Relaxed surfaces of HgTe (F-43m)

Miller indices refer to the conventional cell with roughly a = 6.5 Å. A slab's termination, or an adsorbate's site, needn't be the most stable one. Unless it was free, the lattice is the bulk crystal's, which may come from another functional.

A (110) slab (7 Hg and 7 Te atoms), relaxed in r2SCAN+rVV10:
14
Lattice="4.6165 0 0 0 6.5287 0 0 0 28.1096" pbc="T T F"
Te 2.308 1.648 6.887
Hg 0 0.364 7.753
Hg 2.308 3.144 9.239
Te 0 4.781 9.533
Te 2.308 1.601 11.694
Hg 0 6.506 11.82
Hg 2.308 3.163 14.055
Te 0 4.81 14.055
Hg 0 6.506 16.29
Te 2.308 1.601 16.416
Te 0 4.781 18.577
Hg 2.308 3.144 18.87
Hg 0 0.364 20.357
Te 2.308 1.648 21.222

A (100) slab (10 Hg and 10 Te atoms), relaxed in r2SCAN+rVV10:
20
Lattice="6.5287 0 0 0 6.5287 0 0 0 30.5819" pbc="T T F"
Hg 0 0 8.552
Te 1.869 1.854 8.687
Te 4.659 4.675 8.687
Hg 3.264 0 10.404
Hg 0 3.264 10.361
Te 4.958 1.59 12.037
Te 1.571 4.938 12.037
Hg 3.264 3.264 13.516
Hg 0 0 13.808
Te 1.722 1.632 15.291
Te 4.807 4.897 15.291
Hg 0 3.264 16.774
Hg 3.264 0 17.065
Te 4.958 1.674 18.545
Te 1.571 4.855 18.545
Hg 0 0 20.221
Hg 3.264 3.264 20.178
Te 1.869 1.41 21.895
Te 4.659 5.118 21.895
Hg 0 3.264 22.03

A (211) slab (12 Hg and 12 Te atoms), relaxed in r2SCAN+rVV10 with the first 8 atoms held:
24
Lattice="4.6165 0 0 0 11.3081 0 0 0 28.9194" pbc="T T F"
Te 0 4.712 12.461
Hg 0 7.539 12.461
Te 2.308 0.942 13.793
Hg 2.308 3.769 13.793
Hg 0 0 15.126
Te 0 8.481 15.126
Te 2.308 4.712 16.459
Hg 2.308 7.539 16.459
Te 0.003 8.305 6.819
Te 2.298 4.551 8.176
Hg 2.312 7.343 8.254
Hg 0.007 10.479 8.277
Hg 4.605 4.359 9.682
Te 0.012 1.143 10.023
Te 2.312 8.373 11.005
Hg 2.323 11.171 11.178
Te 0.009 0.894 17.811
Hg 0.024 3.723 17.816
Te 2.805 8.533 19.1
Hg 2.262 0.095 19.296
Hg 0.875 6.844 19.854
Te 3.902 4.757 20.424
Hg 0.518 2.521 21.406
Te 2.657 0.965 21.924

A (211) slab (24 Hg and 24 Te atoms), relaxed in r2SCAN+rVV10 with the first 20 atoms held:
48
Lattice="9.233 0 0 0 11.3081 0 0 0 30.2521" pbc="T T F"
Te 0 4.712 12.461
Te 4.617 4.712 12.461
Hg 0 7.539 12.461
Hg 4.617 7.539 12.461
Te 2.308 0.942 13.793
Te 6.925 0.942 13.793
Hg 2.308 3.769 13.793
Hg 6.925 3.769 13.793
Hg 0 0 15.126
Hg 4.617 0 15.126
Te 0 8.481 15.126
Te 4.617 8.481 15.126
Te 2.308 4.712 16.459
Te 6.925 4.712 16.459
Hg 2.308 7.539 16.459
Hg 6.925 7.539 16.459
Te 0 0.942 17.791
Te 4.617 0.942 17.791
Hg 0 3.769 17.791
Hg 4.617 3.769 17.791
Te 0 8.257 7.051
Te 2.385 4.591 8.227
Te 6.848 4.591 8.227
Hg 0 10.516 8.387
Hg 1.88 7.156 8.946
Hg 7.353 7.156 8.946
Te 4.617 0.928 9.378
Hg 0 4.124 9.609
Hg 4.617 3.784 9.797
Te 0 1.192 10.117
Hg 2.588 0.302 11.09
Hg 6.645 0.302 11.09
Te 2.317 8.639 11.212
Te 6.916 8.639 11.212
Te 2.421 8.518 19.119
Te 6.812 8.518 19.119
Hg 2.297 0.069 19.222
Hg 6.936 0.069 19.222
Hg 0 7.349 19.764
Te 4.617 4.988 20.367
Te 0 4.679 20.512
Hg 4.617 7.974 20.952
Hg 2.549 3.358 21.079
Hg 6.684 3.358 21.079
Te 2.081 0.847 21.92
Te 7.152 0.847 21.92
Hg 4.617 11.121 22.462
Te 4.617 8.594 23.531

A (331) slab (10 Hg and 10 Te atoms), relaxed in r2SCAN+rVV10 with the first 8 atoms held:
20
Lattice="4.6165 0 0 2.3083 10.0615 0 0 0 28.1146" pbc="T T F"
Te 2.308 2.648 11.623
Hg 4.617 1.059 11.998
Te 4.617 6.355 13.121
Hg 2.308 4.766 13.496
Te 0 0 14.619
Hg 4.617 8.473 14.993
Te 2.308 3.707 16.117
Hg 4.617 2.118 16.491
Te 2.308 1.56 7.068
Hg 4.617 0.534 8.16
Te 4.617 5.269 8.377
Hg 2.308 3.749 8.884
Hg 4.617 7.172 10.308
Te 2.308 8.859 10.334
Te 4.617 7.27 17.592
Hg 2.308 5.652 18.128
Hg 4.617 9.679 18.822
Te 4.617 1.115 19.26
Hg 4.617 3.649 20.411
Te 2.308 5.067 20.894

A (531) slab (14 Hg and 14 Te atoms), relaxed in r2SCAN+rVV10 with the first 12 atoms held:
28
Lattice="7.996 0 0 -1.3327 7.8842 0 0 0 28.8822" pbc="T T F"
Hg 1.333 0.225 11.544
Te 0 2.703 11.82
Hg 5.331 2.253 12.648
Te 3.998 4.731 12.924
Hg 1.333 4.28 13.751
Te 0 6.758 14.027
Hg 5.331 6.307 14.855
Te 5.331 0.901 15.131
Hg 2.665 0.451 15.958
Te 1.333 2.928 16.234
Hg 6.663 2.478 17.062
Te 5.331 4.956 17.338
Te 6.714 2.631 7.132
Te 2.734 4.671 8.118
Hg 7.448 0.357 8.226
Hg 4.357 2.516 8.689
Hg 0.399 3.728 9.258
Te 6.721 6.224 9.791
Hg 3.845 5.856 10.398
Te 4.026 0.631 10.662
Hg 2.695 4.543 18.254
Te 1.134 6.91 18.393
Te 6.686 1.173 19.543
Hg 3.892 1.043 19.633
Hg 6.409 6.457 19.61
Te 2.851 3.322 20.782
Hg 0.15 3.439 20.96
Te 6.219 5.026 21.887
